Relaxed structures: amorphous Zr67N33

A learned potential made each cell by melting and quenching, and DFT then relaxed it at 0 K.

A cell of the glass, with its volume free (N32Zr65), relaxed in r2SCAN:
97
Lattice="11.7575 0 0 0 11.7575 0 0 0 11.7575" pbc="T T T"
Zr 2.521 4.318 0.071
Zr 4.3 6.62 0.267
Zr 3.969 9.749 0.299
Zr 7.787 2.039 0.734
Zr 2.081 1.208 0.83
Zr 9.558 10.905 1.034
N 0 0.278 1.085
Zr 0.802 10.045 1.098
Zr 10.398 7.691 1.204
N 4.447 4.756 1.328
Zr 4.907 2.723 1.353
Zr 10.702 2.126 1.461
Zr 9.24 4.767 1.475
Zr 7.637 8.617 1.63
Zr 1.772 7.414 1.738
Zr 6.315 5.792 2.031
Zr 6.234 11.32 1.961
Zr 0.433 4.598 2.077
N 2.723 9.345 2.16
N 6.525 1.606 2.608
N 8.986 2.84 2.629
N 3.664 1.616 2.692
N 8.109 10.45 2.657
N 0.038 8.381 2.831
N 10.542 5.642 3.026
Zr 3.178 11.248 3.046
Zr 3.398 5.318 3.225
Zr 4.501 8.341 3.237
Zr 0.203 0.459 3.332
N 6.721 7.579 3.284
Zr 8.508 0.746 3.618
Zr 7.178 3.56 3.614
Zr 10.146 9.662 3.622
Zr 8.802 6.758 3.688
Zr 2.208 2.569 3.808
N 5.238 10.688 3.809
N 2.518 7.179 3.991
Zr 10.45 3.42 4.332
Zr 1.538 9.155 4.294
Zr 5.136 1.262 4.401
Zr 0.344 6.334 4.456
Zr 7.125 9.493 4.498
Zr 6.065 6.253 4.982
N 0.409 1.84 5.077
N 8.896 10.714 5.288
N 5.289 8.261 5.404
Zr 10.435 0.575 5.848
N 3.303 2.126 5.843
Zr 4.373 10.139 5.836
N 11.103 4.873 6.037
Zr 1.992 0.442 6.114
Zr 9.093 6.01 6.121
Zr 3.3 7.075 6.128
Zr 7.381 2.529 6.154
Zr 1.074 3.513 6.414
Zr 4.311 3.95 6.381
Zr 9.813 9.154 6.67
N 5.202 6.064 6.981
Zr 7.485 11.373 6.987
Zr 6.584 8.098 7.32
Zr 11.728 6.672 7.488
Zr 1.635 9.368 7.489
Zr 4.664 1.066 7.637
Zr 9.95 3.66 7.598
N 3.267 11.01 7.594
N 5.781 3.008 7.8
Zr 6.902 4.905 7.836
N 11.36 9.177 8.079
N 2.359 7.301 8.155
Zr 10.905 11.741 8.309
Zr 1.951 5.216 8.801
N 6.287 0.049 8.96
Zr 4.641 6.523 8.994
Zr 4.879 9.955 8.964
Zr 7.437 2.039 9.135
Zr 9.153 6.377 9.242
N 8.557 4.076 9.275
N 6.985 6.627 9.265
Zr 2.282 11.255 9.638
Zr 1.555 2.353 9.69
Zr 4.621 3.455 9.678
Zr 10.784 9.155 10.143
Zr 7.895 10.768 10.095
Zr 2.192 8.142 10.26
N 0.797 4.196 10.439
N 4.502 8.247 10.463
Zr 10.368 3.561 10.561
Zr 6.685 8.132 10.688
Zr 11.098 0.485 10.794
Zr 5.05 0.734 10.771
Zr 7.21 4.783 10.861
N 6.298 2.755 11.026
Zr 0.023 6.084 11.023
N 3.469 2.374 11.342
N 9.587 5.658 11.259
N 0.45 8.139 11.645
N 8.859 9.014 11.554

A cell of the glass, with its volume free (N34Zr69), relaxed in r2SCAN:
103
Lattice="12.0412 0 0 0 12.0412 0 0 0 12.0412" pbc="T T T"
Zr 11.155 6.645 0.063
Zr 3.711 0.801 0.21
N 7.216 8.606 0.504
Zr 8.738 0.223 0.61
Zr 5.463 7.423 0.558
Zr 1.26 3.019 0.722
Zr 10.195 3.838 0.854
N 4.545 10.924 1.024
N 5.047 2.46 1.098
N 3.419 7.938 1.14
N 2.729 4.724 1.347
Zr 10.977 10.239 1.397
Zr 8.439 6.495 1.59
N 7.511 1.57 1.765
Zr 1.404 8.34 1.768
N 10.48 5.753 2.074
Zr 6.9 3.585 2.194
Zr 5.69 0.441 2.309
Zr 1.386 11.396 2.261
Zr 0.731 5.388 2.388
Zr 8.163 9.639 2.447
N 9.687 11.62 2.446
N 11.84 3.367 2.478
Zr 11.128 1.372 2.673
Zr 3.841 3.28 2.652
Zr 3.581 6.346 2.774
Zr 4.084 9.819 2.816
N 0.139 9.628 3.098
Zr 10.832 7.672 3.254
N 8.421 7.656 3.359
N 5.172 4.763 3.509
N 1.36 7.137 3.577
Zr 8.265 0.776 3.73
N 0.718 0.748 3.821
Zr 10.256 4.352 3.93
Zr 6.469 6.556 3.92
Zr 3.112 0.708 4.062
Zr 10.682 10.808 4.315
N 4.819 11.497 4.252
Zr 1.16 3.008 4.359
N 8.5 10.532 4.579
Zr 6.391 10.13 4.737
Zr 1.448 9.106 4.763
Zr 1.694 6.037 5.437
Zr 8.741 8.385 5.4
Zr 5.805 1.059 5.643
Zr 4.341 4.674 5.61
Zr 7.567 3.633 5.692
Zr 10.124 1.918 5.81
N 6.611 8.167 5.751
Zr 0.929 0.11 5.886
Zr 4.465 7.84 5.925
N 7.994 1.452 6.008
N 2.121 3.954 6.238
N 9.816 4.169 6.159
Zr 10.848 6.399 6.268
Zr 3.722 10.749 6.283
N 10.843 11.877 6.379
N 5.452 3.044 6.477
Zr 8.711 11.394 6.577
Zr 3.124 2.103 6.83
N 1.634 10.232 6.883
N 3.35 6.355 7.019
Zr 12.029 3.806 7.056
Zr 6.935 6.489 7.132
N 8.991 6.768 7.144
Zr 11.516 9.939 7.3
Zr 6.61 9.685 7.737
Zr 2.136 8.188 7.872
Zr 7.686 1.503 8.325
Zr 9.151 4.689 8.289
Zr 11.452 1.057 8.368
Zr 2.448 4.776 8.399
Zr 5.822 3.66 8.513
Zr 9.38 8.228 8.623
Zr 1.93 11.249 8.86
Zr 4.991 0.34 9.121
Zr 4.512 6.424 9.1
Zr 0.05 6.647 9.104
N 6.931 5.636 9.173
N 11.787 11.149 9.246
Zr 4.484 9.341 9.351
N 2.256 6.655 9.479
Zr 9.365 11.237 9.711
Zr 2.355 2.059 9.872
N 2.298 9.456 9.87
Zr 11.901 4.044 10.229
Zr 6.951 7.677 10.16
N 10.672 7.784 10.312
Zr 9.5 2.269 10.354
N 7.937 0.627 10.545
Zr 0.096 9.397 10.525
N 9.728 4.422 10.642
N 2.077 4.018 10.705
Zr 7.607 4.787 11.064
Zr 11.97 0.422 11.299
Zr 6.503 1.921 11.517
N 10.445 10.778 11.496
Zr 2.146 6.112 11.555
Zr 4.153 3.942 11.704
Zr 9.19 8.875 11.655
Zr 6.262 10.567 11.698
Zr 3.116 9.752 11.859

A cell of the glass, with its volume free (N32Zr65), relaxed in r2SCAN:
97
Lattice="11.7442 0 0 0 11.7442 0 0 0 11.7442" pbc="T T T"
N 5.502 3.049 0.065
N 1.013 6.698 0.122
Zr 5.519 8.387 0.398
Zr 8.824 8.557 0.409
Zr 9.333 11.602 0.36
N 9.418 2.129 0.687
Zr 2.194 8.503 0.701
N 5.503 10.595 0.705
Zr 5.478 1.064 0.987
N 3.553 4.717 1.026
Zr 1.226 4.606 1.23
Zr 2.153 0.652 1.313
Zr 11.32 1.598 1.499
Zr 9.836 4.306 1.504
Zr 11.33 6.945 1.777
Zr 11.504 9.925 1.755
N 9.272 10.081 2.117
Zr 5.518 3.798 2.172
Zr 7.249 6.16 2.224
N 7.027 8.339 2.177
N 7.708 3.914 2.302
Zr 3.852 10.421 2.301
Zr 7.053 10.513 2.264
Zr 3.713 6.369 2.365
Zr 8.389 1.901 2.707
Zr 2.754 3.184 2.994
N 11.456 5.185 3.002
Zr 8.73 8.283 3.631
N 10.54 1.294 3.718
Zr 11.587 3.202 3.835
N 5.315 10.901 3.799
Zr 4.773 1.528 3.981
Zr 5.36 8.573 4.007
Zr 1.872 8.76 3.965
N 11.707 9.953 4.038
Zr 9.688 11.114 4.03
N 8.139 6.155 4.288
Zr 0.817 0.181 4.391
N 3.522 6.967 4.474
Zr 7.435 4.078 4.656
Zr 1.46 5.748 4.698
Zr 10.128 5.75 4.777
Zr 6.8 0.041 5.117
Zr 4.463 5.045 5.16
Zr 3.571 10.924 5.535
Zr 9.53 2.012 5.643
Zr 11.106 8.628 5.724
Zr 2.123 2.591 5.937
N 1.449 8.029 5.997
N 8.904 0.026 6.099
Zr 7.127 6.762 6.086
N 4.89 0.691 6.165
N 1.754 0.229 6.391
N 6.409 4.727 6.549
N 1.806 4.752 6.538
Zr 3.653 7.918 6.477
Zr 8.172 9.775 6.552
Zr 5.494 2.596 6.816
Zr 11.379 3.937 7.411
N 3.537 10.012 7.531
Zr 11.487 0.811 7.56
Zr 1.222 9.867 7.68
Zr 1.157 6.71 7.765
N 9.732 2.397 7.86
Zr 5.515 10.916 7.87
N 1.269 2.412 8.027
Zr 8.063 4.002 7.991
Zr 9.757 6.932 8.034
Zr 8.191 0.733 8.112
N 11.325 8.419 8.124
Zr 2.802 0.761 8.364
Zr 2.748 4.144 8.43
Zr 5.387 5.672 8.435
N 3.246 6.449 8.424
N 7.601 10.348 8.653
Zr 6.984 8.284 9.3
Zr 3.71 8.586 9.329
Zr 9.713 9.895 9.25
Zr 5.753 2.357 9.663
N 6.903 4.482 9.845
N 9.061 7.858 9.984
Zr 9.95 2.314 10.12
Zr 0.876 2.333 10.182
N 5.12 7.136 10.256
Zr 11.575 5.158 10.388
Zr 11.673 8.076 10.431
N 1.792 4.213 10.606
Zr 8.56 5.832 10.62
Zr 0.614 11.109 10.62
N 2.329 0.839 10.674
Zr 2.869 6.149 10.688
Zr 6.864 11.034 10.676
Zr 3.879 11.126 10.978
N 10.547 9.948 11.269
Zr 3.388 2.928 11.438
Zr 5.531 5.277 11.393
Zr 7.663 3.121 11.686
